Relaxed structures from a DFT study of the reaction O-H* + GaEt3 → O-GaEt2* + C2H6 (first ligand exchange) on hydroxylated wurtzite ZnO(0001), with 5.6 bridging OH per nm²

They can include metastable forms and reference structures, such as a clean host or a free molecule. Learned potentials proposed many of the starting structures, and made any amorphous part.

A slab (C6GaH27O54Zn48), relaxed in r2SCAN+rVV10 with the first 54 atoms held:
136
Lattice="11.174 0 0 -5.587 9.677 0 0 0 27.5" pbc="T T F"
H 0.863 1.576 6
H 6.45 1.576 6
H 0.863 4.802 6
H 6.45 4.801 6
H 0.863 8.027 6
H 6.45 8.027 6
O 0.86 1.577 6.964
O 6.447 1.577 6.964
O 3.672 3.197 6.997
O 9.259 3.197 6.997
O 0.86 4.803 6.964
O 6.447 4.803 6.964
O -1.915 6.423 6.997
O 3.672 6.423 6.997
O 0.86 8.028 6.964
O 6.447 8.029 6.964
O -1.915 9.648 6.997
O 3.672 9.649 6.997
Zn 4.475 1.585 7.592
Zn 10.062 1.585 7.592
Zn 1.898 3.19 7.625
Zn 7.486 3.19 7.625
Zn -1.112 4.81 7.592
Zn 4.475 4.81 7.592
Zn -3.689 6.416 7.625
Zn 1.899 6.416 7.625
Zn -1.112 8.036 7.592
Zn 4.475 8.036 7.592
Zn -3.689 9.642 7.625
Zn 1.898 9.642 7.625
O 4.606 1.587 9.586
O 10.193 1.587 9.586
O 1.751 3.179 9.559
O 7.339 3.179 9.559
O -0.981 4.812 9.586
O 4.606 4.812 9.586
O 1.752 6.405 9.559
O 7.339 6.405 9.559
O -0.981 8.038 9.586
O 4.606 8.038 9.586
O -3.836 9.63 9.559
O 1.751 9.63 9.559
Zn 3.638 3.2 10.166
Zn 9.225 3.2 10.166
Zn -1.949 6.425 10.166
Zn 3.638 6.425 10.166
Zn -1.949 9.651 10.166
Zn 3.638 9.651 10.166
Zn 0.864 1.565 10.272
Zn 6.451 1.565 10.272
Zn 0.864 4.791 10.272
Zn 6.451 4.79 10.272
Zn 0.864 8.016 10.272
Zn 6.451 8.016 10.272
O 3.583 3.18 12.126
O 9.182 3.199 12.131
O -1.977 6.424 12.121
O 3.61 6.399 12.128
O -2.021 9.637 12.117
O 3.568 9.64 12.141
O 0.866 1.587 12.227
O 6.483 1.58 12.245
O 0.889 4.782 12.224
O 6.474 4.818 12.234
O 0.897 8.024 12.238
O 6.453 8.041 12.217
Zn 4.547 1.563 12.675
Zn 10.136 1.574 12.706
Zn -1.019 4.811 12.699
Zn 4.556 4.778 12.701
Zn -1.028 8.048 12.69
Zn 4.549 8.029 12.703
Zn 7.384 3.211 12.925
Zn 1.799 6.387 12.915
Zn 7.39 6.453 12.906
Zn -3.827 9.652 12.948
Zn 1.785 3.176 12.975
Zn 1.774 9.636 12.973
O 4.549 1.506 14.589
O 10.056 1.568 14.633
O 4.567 4.708 14.641
O -1.04 4.825 14.626
O 4.496 8.004 14.628
O -1.028 8.076 14.612
O 1.847 6.347 14.903
O -3.74 6.499 14.891
O -3.867 9.66 14.926
O 1.814 3.163 14.97
O 7.392 3.273 14.966
O 1.727 9.636 15.051
Zn -1.855 3.217 15.341
Zn 3.738 6.35 15.316
Zn -1.831 6.456 15.333
Zn -1.972 9.624 15.349
Zn 6.309 1.659 15.43
Zn 3.723 3.102 15.372
Zn 6.354 4.928 15.405
Zn 3.683 9.617 15.364
Zn 0.728 7.929 15.469
Zn 0.643 1.572 15.606
Zn 0.706 4.776 15.587
Zn 6.247 8.05 15.603
O 5.319 6.317 16.649
O -0.196 6.478 16.646
O -0.29 3.193 16.697
O 5.227 9.613 16.712
O 5.122 2.666 16.817
H -3.048 7.669 17.071
O -1.046 9.654 17.081
H 4.714 0.926 17.247
H 5.349 3.176 17.599
H 5.285 6.343 17.61
H -0.287 6.66 17.589
H -0.365 3.181 17.655
H 5.116 9.598 17.666
H 2.634 1.902 17.878
H 1.412 8.47 17.868
H 7.379 5.526 18.176
C -3.08 7.614 18.174
H -2.053 5.69 18.35
H -4.053 8.042 18.451
H 1.366 0.942 18.626
C -3.007 6.154 18.618
C 2.223 1.587 18.846
Ga -1.634 8.874 18.798
C 1.33 8.677 18.943
H 6.924 0.09 19.04
H 1.831 2.491 19.331
H 2.246 8.3 19.413
H 0.094 6.977 19.468
C 0.057 8.073 19.541
C 3.273 0.855 19.686
H -3.103 6.067 19.704
H 4.114 1.527 19.894
H 0.041 8.268 20.619
H 2.85 0.601 20.665

A slab (C6GaH27O54Zn48), relaxed in r2SCAN+rVV10 with the first 54 atoms held:
136
Lattice="11.174 0 0 -5.587 9.677 0 0 0 27.5" pbc="T T F"
H 0.863 1.576 6
H 6.45 1.576 6
H 0.863 4.802 6
H 6.45 4.801 6
H 0.863 8.027 6
H 6.45 8.027 6
O 0.86 1.577 6.964
O 6.447 1.577 6.964
O 3.672 3.197 6.997
O 9.259 3.197 6.997
O 0.86 4.803 6.964
O 6.447 4.803 6.964
O -1.915 6.423 6.997
O 3.672 6.423 6.997
O 0.86 8.028 6.964
O 6.447 8.029 6.964
O -1.915 9.648 6.997
O 3.672 9.649 6.997
Zn 4.475 1.585 7.592
Zn 10.062 1.585 7.592
Zn 1.898 3.19 7.625
Zn 7.486 3.19 7.625
Zn -1.112 4.81 7.592
Zn 4.475 4.81 7.592
Zn -3.689 6.416 7.625
Zn 1.899 6.416 7.625
Zn -1.112 8.036 7.592
Zn 4.475 8.036 7.592
Zn -3.689 9.642 7.625
Zn 1.898 9.642 7.625
O 4.606 1.587 9.586
O 10.193 1.587 9.586
O 1.751 3.179 9.559
O 7.339 3.179 9.559
O -0.981 4.812 9.586
O 4.606 4.812 9.586
O 1.752 6.405 9.559
O 7.339 6.405 9.559
O -0.981 8.038 9.586
O 4.606 8.038 9.586
O -3.836 9.63 9.559
O 1.751 9.63 9.559
Zn 3.638 3.2 10.166
Zn 9.225 3.2 10.166
Zn -1.949 6.425 10.166
Zn 3.638 6.425 10.166
Zn -1.949 9.651 10.166
Zn 3.638 9.651 10.166
Zn 0.864 1.565 10.272
Zn 6.451 1.565 10.272
Zn 0.864 4.791 10.272
Zn 6.451 4.79 10.272
Zn 0.864 8.016 10.272
Zn 6.451 8.016 10.272
O 3.601 3.176 12.143
O 9.168 3.21 12.121
O -2.001 6.439 12.138
O 3.596 6.42 12.112
O 3.592 9.651 12.118
O 3.599 0.004 12.166
O 0.859 1.592 12.222
O 6.48 1.573 12.248
O 0.883 4.759 12.221
O 6.478 4.819 12.218
O 0.877 7.99 12.232
O 6.467 8.005 12.217
Zn 10.122 1.597 12.705
Zn -1.031 4.815 12.69
Zn 4.565 4.809 12.68
Zn -1.033 8.039 12.694
Zn 4.553 8.035 12.686
Zn 4.588 1.613 12.772
Zn 7.373 3.219 12.943
Zn 1.801 6.358 12.903
Zn -3.858 9.64 12.884
Zn 1.794 9.609 12.912
Zn 1.798 3.169 12.98
Zn 7.369 6.412 12.986
O 10.043 1.616 14.626
O 4.544 4.838 14.588
O -1.052 4.853 14.611
O 4.516 8.064 14.6
O -1.033 8.119 14.657
O 4.641 1.601 14.766
O 7.368 3.269 14.936
O 1.833 6.281 14.892
O 1.787 9.51 14.91
O -3.869 9.647 14.876
O 1.838 3.13 14.975
O 7.396 6.44 14.986
Zn 3.596 0.042 15.078
Zn 3.731 6.443 15.328
Zn 3.746 3.252 15.428
Zn 9.275 3.252 15.352
Zn -1.874 6.458 15.356
Zn 0.773 7.865 15.398
Zn 3.707 9.653 15.366
Zn 6.502 1.54 15.465
Zn 0.632 1.592 15.584
Zn 0.684 4.746 15.571
Zn 6.239 4.836 15.614
Zn 6.244 8.049 15.59
O 10.911 0.043 16.691
O -0.311 3.252 16.688
O -0.29 6.485 16.656
O 5.267 6.54 16.711
O 5.058 3.584 16.923
H -1.427 8.867 17.113
H 1.807 7.706 17.206
O 6.752 1.467 17.379
H 3.986 0.922 17.505
H 10.746 0.143 17.634
H 6.2 2.232 17.626
H -0.426 3.263 17.643
H 4.728 4.179 17.603
H -0.339 6.644 17.604
H 5.103 6.698 17.645
H 3.221 8.66 17.609
C -1.696 9.582 17.908
C 2.288 8.256 18.028
H -2.757 9.415 18.136
H 9.263 1.762 18.719
Ga 6.768 0.096 18.776
H 3.196 6.375 18.762
C 2.615 7.236 19.122
C -0.766 9.386 19.109
H -0.881 8.364 19.494
H 9.809 0.337 19.607
H 1.705 6.828 19.572
C 9.261 1.282 19.705
H 4.488 0.361 19.924
H 3.182 7.698 19.935
C 7.828 1.034 20.183
H 9.847 1.913 20.384
H 7.339 1.991 20.398
H 7.837 0.483 21.129

A slab (C6GaH27O54Zn48), relaxed in r2SCAN+rVV10 with the first 54 atoms held:
136
Lattice="11.174 0 0 -5.587 9.677 0 0 0 27.5" pbc="T T F"
H 0.863 1.576 6
H 6.45 1.576 6
H 0.863 4.802 6
H 6.45 4.801 6
H 0.863 8.027 6
H 6.45 8.027 6
O 0.86 1.577 6.964
O 6.447 1.577 6.964
O 3.672 3.197 6.997
O 9.259 3.197 6.997
O 0.86 4.803 6.964
O 6.447 4.803 6.964
O -1.915 6.423 6.997
O 3.672 6.423 6.997
O 0.86 8.028 6.964
O 6.447 8.029 6.964
O -1.915 9.648 6.997
O 3.672 9.649 6.997
Zn 4.475 1.585 7.592
Zn 10.062 1.585 7.592
Zn 1.898 3.19 7.625
Zn 7.486 3.19 7.625
Zn -1.112 4.81 7.592
Zn 4.475 4.81 7.592
Zn -3.689 6.416 7.625
Zn 1.899 6.416 7.625
Zn -1.112 8.036 7.592
Zn 4.475 8.036 7.592
Zn -3.689 9.642 7.625
Zn 1.898 9.642 7.625
O 4.606 1.587 9.586
O 10.193 1.587 9.586
O 1.751 3.179 9.559
O 7.339 3.179 9.559
O -0.981 4.812 9.586
O 4.606 4.812 9.586
O 1.752 6.405 9.559
O 7.339 6.405 9.559
O -0.981 8.038 9.586
O 4.606 8.038 9.586
O -3.836 9.63 9.559
O 1.751 9.63 9.559
Zn 3.638 3.2 10.166
Zn 9.225 3.2 10.166
Zn -1.949 6.425 10.166
Zn 3.638 6.425 10.166
Zn -1.949 9.651 10.166
Zn 3.638 9.651 10.166
Zn 0.864 1.565 10.272
Zn 6.451 1.565 10.272
Zn 0.864 4.791 10.272
Zn 6.451 4.79 10.272
Zn 0.864 8.016 10.272
Zn 6.451 8.016 10.272
O 3.596 3.181 12.133
O 9.173 3.21 12.128
O -2.019 6.424 12.117
O 3.567 6.422 12.142
O -1.968 9.625 12.126
O 3.613 9.665 12.127
O 0.891 1.558 12.232
O 6.475 1.6 12.224
O 0.896 4.794 12.246
O 6.446 4.784 12.221
O 0.892 8.029 12.249
O 6.445 8.022 12.211
Zn 4.567 1.569 12.7
Zn 10.147 1.611 12.698
Zn -1.036 4.826 12.686
Zn 4.545 4.809 12.708
Zn -1.032 8.003 12.72
Zn 4.546 8.032 12.709
Zn 1.799 3.165 12.925
Zn 7.34 6.405 12.921
Zn -3.78 9.601 12.905
Zn 1.802 9.672 12.899
Zn 7.375 3.205 12.974
Zn 1.774 6.414 12.974
O 4.55 1.536 14.628
O 10.16 1.681 14.636
O 4.46 4.807 14.635
O -1.027 4.888 14.603
O 4.48 8.054 14.636
O -1.026 7.939 14.655
O 7.439 0.059 14.891
O 7.269 6.41 14.875
O -3.732 9.556 14.885
O 1.811 3.101 14.962
O 7.407 3.23 14.969
O 1.726 6.42 15.054
Zn 9.332 0.044 15.312
Zn 3.737 3.151 15.338
Zn -1.827 9.582 15.349
Zn 0.774 1.451 15.41
Zn -1.856 3.286 15.371
Zn 0.73 4.711 15.444
Zn -2.016 6.41 15.37
Zn 3.687 6.434 15.375
Zn 0.762 8.16 15.425
Zn 6.295 1.62 15.586
Zn 6.233 4.823 15.59
Zn 6.247 8.009 15.592
O 10.914 0.076 16.641
O 5.302 3.178 16.694
O 5.253 6.436 16.713
O -0.188 9.561 16.651
O -0.441 3.705 16.816
H -3.03 8.494 17.106
O -1.712 6.128 17.259
H -1.26 5.27 17.357
H 0.958 7.093 17.541
H 10.902 0.048 17.602
H -0.196 3.199 17.597
H 5.202 3.163 17.65
H -0.296 9.346 17.585
H 5.179 6.433 17.671
H 1.894 1.029 18.13
C -3.143 8.57 18.202
H 3.602 0.734 18.43
H -4.166 8.226 18.406
C 2.598 0.348 18.636
C 1.058 6.917 18.621
H 0.966 5.833 18.746
Ga -1.906 7.152 18.919
H 2.082 7.195 18.899
H -2.06 4.011 19.145
C -0.014 7.664 19.415
H 0.17 8.746 19.36
H 2.432 0.463 19.71
H 7.372 5.687 19.826
C -2.046 4.467 20.14
C -2.757 5.822 20.135
H -0.996 4.568 20.433
H 0.102 7.428 20.479
H 8.674 3.745 20.829
H -2.796 6.225 21.153

A slab (C6GaH27O54Zn48), relaxed in r2SCAN+rVV10 with the first 54 atoms held:
136
Lattice="11.174 0 0 -5.587 9.677 0 0 0 27.5" pbc="T T F"
H 0.863 1.576 6
H 6.45 1.576 6
H 0.863 4.802 6
H 6.45 4.802 6
H 0.863 8.027 6
H 6.45 8.027 6
O 0.86 1.577 6.964
O 6.447 1.577 6.964
O 3.672 3.197 6.997
O 9.259 3.197 6.997
O 0.86 4.803 6.964
O 6.447 4.803 6.964
O -1.915 6.423 6.997
O 3.672 6.423 6.997
O 0.86 8.028 6.964
O 6.447 8.029 6.964
O -1.915 9.648 6.997
O 3.672 9.648 6.997
Zn 4.475 1.585 7.592
Zn 10.062 1.585 7.592
Zn 1.898 3.19 7.626
Zn 7.486 3.19 7.626
Zn -1.112 4.81 7.592
Zn 4.475 4.81 7.592
Zn -3.688 6.416 7.626
Zn 1.898 6.416 7.626
Zn -1.112 8.036 7.592
Zn 4.475 8.036 7.592
Zn -3.688 9.642 7.626
Zn 1.898 9.642 7.626
O 4.606 1.587 9.586
O 10.193 1.587 9.586
O 1.752 3.179 9.559
O 7.339 3.179 9.559
O -0.981 4.812 9.586
O 4.606 4.812 9.586
O 1.752 6.405 9.559
O 7.339 6.405 9.559
O -0.981 8.038 9.586
O 4.606 8.038 9.586
O -3.836 9.63 9.559
O 1.752 9.63 9.559
Zn 3.638 3.2 10.166
Zn 9.225 3.2 10.166
Zn -1.949 6.425 10.166
Zn 3.638 6.425 10.166
Zn -1.949 9.651 10.166
Zn 3.638 9.651 10.166
Zn 0.864 1.565 10.272
Zn 6.451 1.565 10.272
Zn 0.864 4.791 10.272
Zn 6.451 4.79 10.272
Zn 0.864 8.016 10.272
Zn 6.451 8.016 10.272
O 3.595 3.187 12.131
O 9.17 3.205 12.126
O -2.022 6.426 12.117
O 3.568 6.422 12.141
O -1.977 9.638 12.121
O 3.61 9.664 12.128
O 0.887 1.557 12.234
O 6.476 1.593 12.224
O 0.896 4.795 12.245
O 6.453 4.789 12.227
O 0.896 8.029 12.238
O 6.453 8.01 12.217
Zn 4.568 1.576 12.698
Zn 10.142 1.608 12.7
Zn -1.04 4.823 12.673
Zn 4.548 4.811 12.705
Zn -1.029 8.015 12.689
Zn 4.549 8.033 12.702
Zn 1.796 3.165 12.924
Zn 7.347 6.401 12.95
Zn -3.784 9.598 12.905
Zn 1.799 9.665 12.914
Zn 7.373 3.2 12.975
Zn 1.773 6.418 12.973
O 4.547 1.557 14.626
O 10.155 1.675 14.64
O 4.468 4.815 14.632
O -1.039 4.878 14.587
O -1.028 7.983 14.611
O 4.497 8.055 14.627
O 7.434 0.033 14.903
O 7.307 6.395 14.928
O -3.739 9.555 14.891
O 1.804 3.106 14.965
O 7.402 3.216 14.969
O 1.726 6.421 15.05
Zn 9.325 0.033 15.313
Zn 3.731 3.166 15.338
Zn -1.83 9.602 15.33
Zn 0.768 1.449 15.402
Zn -1.863 3.282 15.37
Zn 0.72 4.721 15.428
Zn -1.972 6.436 15.351
Zn 3.681 6.443 15.362
Zn 0.728 8.128 15.467
Zn 6.293 1.606 15.588
Zn 6.229 4.807 15.606
Zn 6.246 8.006 15.605
O 10.904 0.067 16.649
O -0.196 9.579 16.645
O 5.297 3.191 16.695
O 5.224 6.448 16.712
O -0.47 3.723 16.817
O -1.037 6.409 17.08
H -3.058 8.38 17.07
H -0.866 5.46 17.245
H 10.864 0.039 17.609
H -0.238 3.197 17.588
H -0.286 9.399 17.589
H 5.222 3.207 17.654
H 5.111 6.462 17.667
H 8.246 4.48 17.857
H 1.418 7.594 17.886
H 1.784 0.849 18.173
C -3.083 8.441 18.173
H 3.528 0.691 18.324
H -4.054 8.014 18.459
C 2.579 0.226 18.609
H 6.964 5.431 18.592
C 7.821 4.789 18.821
Ga -1.632 7.185 18.796
C 1.331 7.393 18.961
H 1.344 6.304 19.066
H 7.428 3.881 19.296
H 2.242 7.779 19.435
C 0.051 7.995 19.547
H 0.084 9.091 19.47
H 2.499 0.32 19.695
C -2.316 5.523 19.675
H -1.474 4.853 19.892
H -2.751 5.773 20.649
H 0.029 7.804 20.627

A slab (C4GaH21O54Zn48), relaxed in r2SCAN+rVV10 with the first 54 atoms held:
128
Lattice="11.174 0 0 -5.587 9.677 0 0 0 27.5" pbc="T T F"
H 0.863 1.576 6
H 6.45 1.576 6
H 0.863 4.802 6
H 6.45 4.801 6
H 0.863 8.027 6
H 6.45 8.027 6
O 0.86 1.577 6.964
O 6.447 1.577 6.964
O 3.672 3.197 6.997
O 9.259 3.197 6.997
O 0.86 4.803 6.964
O 6.447 4.803 6.964
O -1.915 6.423 6.997
O 3.672 6.423 6.997
O 0.86 8.028 6.964
O 6.447 8.029 6.964
O -1.915 9.648 6.997
O 3.672 9.649 6.997
Zn 4.475 1.585 7.592
Zn 10.062 1.585 7.592
Zn 1.898 3.19 7.625
Zn 7.486 3.19 7.625
Zn -1.112 4.81 7.592
Zn 4.475 4.81 7.592
Zn -3.689 6.416 7.625
Zn 1.899 6.416 7.625
Zn -1.112 8.036 7.592
Zn 4.475 8.036 7.592
Zn -3.689 9.642 7.625
Zn 1.898 9.642 7.625
O 4.606 1.587 9.586
O 10.193 1.587 9.586
O 1.751 3.179 9.559
O 7.339 3.179 9.559
O -0.981 4.812 9.586
O 4.606 4.812 9.586
O 1.752 6.405 9.559
O 7.339 6.405 9.559
O -0.981 8.038 9.586
O 4.606 8.038 9.586
O -3.836 9.63 9.559
O 1.751 9.63 9.559
Zn 3.638 3.2 10.166
Zn 9.225 3.2 10.166
Zn -1.949 6.425 10.166
Zn 3.638 6.425 10.166
Zn -1.949 9.651 10.166
Zn 3.638 9.651 10.166
Zn 0.864 1.565 10.272
Zn 6.451 1.565 10.272
Zn 0.864 4.791 10.272
Zn 6.451 4.79 10.272
Zn 0.864 8.016 10.272
Zn 6.451 8.016 10.272
O 3.585 3.19 12.132
O 9.171 3.203 12.134
O -2.028 6.417 12.105
O 3.566 6.421 12.144
O -1.976 9.642 12.112
O 3.62 9.675 12.134
O 0.889 1.553 12.244
O 6.478 1.597 12.222
O 0.889 4.795 12.249
O 6.448 4.777 12.229
O 0.915 8.035 12.232
O 6.448 8.01 12.218
Zn -1.021 8.011 12.64
Zn 4.569 1.58 12.689
Zn 10.147 1.616 12.728
Zn -1.045 4.825 12.681
Zn 4.544 4.81 12.708
Zn 4.541 8.034 12.701
Zn 1.79 3.168 12.934
Zn 7.346 6.394 12.932
Zn -3.774 9.591 12.905
Zn 1.805 9.675 12.916
Zn 7.374 3.193 12.995
Zn 1.768 6.416 12.979
O -1.014 7.951 14.541
O 4.536 1.56 14.61
O 4.459 4.812 14.64
O -1.056 4.901 14.597
O 4.485 8.059 14.632
O 10.178 1.699 14.68
O 7.454 0.06 14.907
O 7.3 6.383 14.908
O -3.712 9.52 14.895
O 1.787 3.109 14.985
O 7.4 3.205 14.991
O 1.72 6.421 15.054
Zn 9.343 0.048 15.324
Zn 3.722 3.157 15.334
Zn -1.975 6.461 15.335
Zn -1.789 9.572 15.319
Zn 0.807 1.417 15.396
Zn -1.862 3.309 15.402
Zn 3.678 6.442 15.37
Zn 0.733 8.16 15.436
Zn 0.697 4.73 15.455
Zn 6.251 1.549 15.625
Zn 6.229 4.785 15.579
Zn 6.249 7.983 15.56
O 10.955 0.041 16.656
O 5.284 3.145 16.699
O 5.254 6.432 16.709
O -0.26 9.452 16.655
O -0.518 3.881 16.882
O -1.247 6.733 17.156
H 3.082 1.333 17.462
H -0.193 3.269 17.549
H -0.978 5.884 17.535
H 10.921 0.025 17.617
H 5.15 3.103 17.65
H 5.144 6.471 17.663
H 1.771 6.844 17.809
H -3.384 8.639 17.791
H 2.181 8.56 17.828
Ga -0.885 8.423 18.111
C 2.745 0.955 18.436
C 1.916 7.709 18.468
C -2.71 9.111 18.52
H 1.716 1.308 18.583
H 2.791 7.492 19.092
H 3.365 1.456 19.186
C 0.656 8.006 19.286
H -3.042 8.755 19.501
H 0.414 7.153 19.928
H 0.841 8.849 19.96

A slab (C4GaH21O54Zn48), relaxed in r2SCAN+rVV10 with the first 54 atoms held:
128
Lattice="11.174 0 0 -5.587 9.677 0 0 0 27.5" pbc="T T F"
H 0.863 1.576 6
H 6.45 1.576 6
H 0.863 4.802 6
H 6.45 4.801 6
H 0.863 8.027 6
H 6.45 8.027 6
O 0.86 1.577 6.964
O 6.447 1.577 6.964
O 3.672 3.197 6.997
O 9.259 3.197 6.997
O 0.86 4.803 6.964
O 6.447 4.803 6.964
O -1.915 6.423 6.997
O 3.672 6.423 6.997
O 0.86 8.028 6.964
O 6.447 8.029 6.964
O -1.915 9.648 6.997
O 3.672 9.649 6.997
Zn 4.475 1.585 7.592
Zn 10.062 1.585 7.592
Zn 1.898 3.19 7.625
Zn 7.486 3.19 7.625
Zn -1.112 4.81 7.592
Zn 4.475 4.81 7.592
Zn -3.689 6.416 7.625
Zn 1.899 6.416 7.625
Zn -1.112 8.036 7.592
Zn 4.475 8.036 7.592
Zn -3.689 9.642 7.625
Zn 1.898 9.642 7.625
O 4.606 1.587 9.586
O 10.193 1.587 9.586
O 1.751 3.179 9.559
O 7.339 3.179 9.559
O -0.981 4.812 9.586
O 4.606 4.812 9.586
O 1.752 6.405 9.559
O 7.339 6.405 9.559
O -0.981 8.038 9.586
O 4.606 8.038 9.586
O -3.836 9.63 9.559
O 1.751 9.63 9.559
Zn 3.638 3.2 10.166
Zn 9.225 3.2 10.166
Zn -1.949 6.425 10.166
Zn 3.638 6.425 10.166
Zn -1.949 9.651 10.166
Zn 3.638 9.651 10.166
Zn 0.864 1.565 10.272
Zn 6.451 1.565 10.272
Zn 0.864 4.791 10.272
Zn 6.451 4.79 10.272
Zn 0.864 8.016 10.272
Zn 6.451 8.016 10.272
O 3.585 3.189 12.132
O 9.169 3.202 12.134
O -2.029 6.419 12.106
O 3.566 6.421 12.143
O -1.977 9.644 12.11
O 3.619 9.673 12.134
O 0.887 1.552 12.245
O 6.477 1.595 12.222
O 0.889 4.795 12.248
O 6.45 4.779 12.23
O 0.915 8.035 12.231
O 6.449 8.008 12.219
Zn -1.021 8.014 12.641
Zn 4.569 1.579 12.692
Zn 10.145 1.615 12.726
Zn -1.046 4.824 12.677
Zn 4.544 4.81 12.706
Zn 4.542 8.034 12.702
Zn 1.79 3.169 12.932
Zn 7.346 6.394 12.938
Zn -3.773 9.589 12.904
Zn 1.805 9.674 12.918
Zn 7.372 3.192 12.995
Zn 1.768 6.417 12.978
O -1.016 7.965 14.541
O 4.534 1.56 14.612
O 4.458 4.811 14.637
O -1.06 4.899 14.592
O 4.486 8.056 14.633
O 10.172 1.696 14.679
O 7.453 0.058 14.909
O 7.304 6.385 14.918
O -3.711 9.521 14.894
O 1.783 3.11 14.986
O 7.395 3.205 14.99
O 1.717 6.419 15.049
Zn 9.344 0.043 15.324
Zn 3.72 3.157 15.332
Zn -1.968 6.466 15.326
Zn -1.792 9.579 15.338
Zn 0.804 1.417 15.38
Zn -1.868 3.309 15.4
Zn 3.672 6.44 15.37
Zn 0.729 8.158 15.439
Zn 0.69 4.731 15.453
Zn 6.25 1.548 15.63
Zn 6.225 4.784 15.58
Zn 6.248 7.983 15.57
O 10.969 0.036 16.657
O 5.28 3.144 16.702
O 5.242 6.423 16.705
O -0.258 9.463 16.663
O -0.532 3.875 16.879
O -1.157 6.735 17.116
H -0.218 3.257 17.546
H -0.952 5.878 17.518
H 10.937 0.018 17.618
H 5.16 3.108 17.655
H 5.142 6.471 17.66
H 1.813 6.828 17.764
H 2.235 8.541 17.786
H -3.091 9.558 17.768
Ga -0.838 8.413 18.12
H -3.695 7.14 18.223
C 1.973 7.688 18.425
C -2.664 9.017 18.626
H 2.856 7.462 19.035
C -3.601 7.876 19.028
C 0.727 7.988 19.263
H -4.612 8.222 19.28
H 2.994 0.078 19.432
H 0.497 7.134 19.909
H -3.224 7.338 19.901
H 0.925 8.83 19.934

A slab (C4GaH21O54Zn48), relaxed in r2SCAN+rVV10 with the first 54 atoms held:
128
Lattice="11.174 0 0 -5.587 9.677 0 0 0 27.5" pbc="T T F"
H 0.863 1.576 6
H 6.45 1.576 6
H 0.863 4.802 6
H 6.45 4.801 6
H 0.863 8.027 6
H 6.45 8.027 6
O 0.86 1.577 6.964
O 6.447 1.577 6.964
O 3.672 3.197 6.997
O 9.259 3.197 6.997
O 0.86 4.803 6.964
O 6.447 4.803 6.964
O -1.915 6.423 6.997
O 3.672 6.423 6.997
O 0.86 8.028 6.964
O 6.447 8.029 6.964
O -1.915 9.648 6.997
O 3.672 9.649 6.997
Zn 4.475 1.585 7.592
Zn 10.062 1.585 7.592
Zn 1.898 3.19 7.625
Zn 7.486 3.19 7.625
Zn -1.112 4.81 7.592
Zn 4.475 4.81 7.592
Zn -3.689 6.416 7.625
Zn 1.899 6.416 7.625
Zn -1.112 8.036 7.592
Zn 4.475 8.036 7.592
Zn -3.689 9.642 7.625
Zn 1.898 9.642 7.625
O 4.606 1.587 9.586
O 10.193 1.587 9.586
O 1.751 3.179 9.559
O 7.339 3.179 9.559
O -0.981 4.812 9.586
O 4.606 4.812 9.586
O 1.752 6.405 9.559
O 7.339 6.405 9.559
O -0.981 8.038 9.586
O 4.606 8.038 9.586
O -3.836 9.63 9.559
O 1.751 9.63 9.559
Zn 3.638 3.2 10.166
Zn 9.225 3.2 10.166
Zn -1.949 6.425 10.166
Zn 3.638 6.425 10.166
Zn -1.949 9.651 10.166
Zn 3.638 9.651 10.166
Zn 0.864 1.565 10.272
Zn 6.451 1.565 10.272
Zn 0.864 4.791 10.272
Zn 6.451 4.79 10.272
Zn 0.864 8.016 10.272
Zn 6.451 8.016 10.272
O 3.601 3.19 12.122
O 9.175 3.207 12.141
O -2.02 6.405 12.117
O 3.564 6.419 12.141
O -1.997 9.638 12.12
O 3.611 9.657 12.124
O 0.891 1.554 12.224
O 6.481 1.596 12.219
O 6.456 4.789 12.23
O 0.9 8.034 12.237
O 6.46 8.026 12.225
O 0.88 4.799 12.254
Zn 4.568 1.57 12.676
Zn 10.153 1.597 12.694
Zn -1.044 4.822 12.719
Zn 4.55 4.811 12.701
Zn -1.035 8.015 12.652
Zn 4.551 8.029 12.693
Zn 1.8 3.159 12.904
Zn 7.348 6.408 12.94
Zn 1.804 9.672 12.913
Zn 7.369 3.195 12.982
Zn 1.769 6.42 12.973
Zn -3.793 9.62 12.96
O 4.552 1.545 14.594
O 10.162 1.635 14.626
O 4.48 4.812 14.631
O -1.039 7.949 14.561
O 4.493 8.031 14.621
O -1.045 4.867 14.665
O 7.445 0.047 14.904
O 1.836 3.117 14.911
O 7.31 6.403 14.923
O 7.394 3.208 14.985
O -3.753 9.597 14.953
O 1.718 6.421 15.06
Zn 9.337 0.009 15.314
Zn 3.745 3.148 15.307
Zn 9.308 3.227 15.339
Zn -1.824 9.588 15.319
Zn 0.75 4.693 15.409
Zn -1.971 6.447 15.354
Zn 3.682 6.429 15.366
Zn 0.718 8.163 15.429
Zn 0.729 1.534 15.561
Zn 6.252 1.544 15.618
Zn 6.235 4.798 15.579
Zn 6.249 8.017 15.57
O -0.274 9.474 16.648
O 5.291 3.138 16.694
O -0.243 3.327 16.703
O 5.256 6.418 16.714
O 5.308 9.674 16.68
O -1.215 6.77 17.18
H 3.046 1.364 17.459
H 5.129 3.076 17.64
H 5.214 9.649 17.636
H -0.269 3.301 17.663
H -1.089 5.989 17.726
H 5.136 6.441 17.667
H 1.785 6.944 17.808
H -3.397 8.665 17.855
H 2.178 8.661 17.854
Ga -0.885 8.499 18.125
C 2.718 1.001 18.442
C 1.92 7.8 18.481
H 1.684 1.338 18.58
C -2.714 9.161 18.558
H 2.796 7.581 19.104
H 3.331 1.528 19.18
C 0.657 8.076 19.301
H -3.019 8.825 19.555
H 0.422 7.215 19.936
H 0.831 8.912 19.985
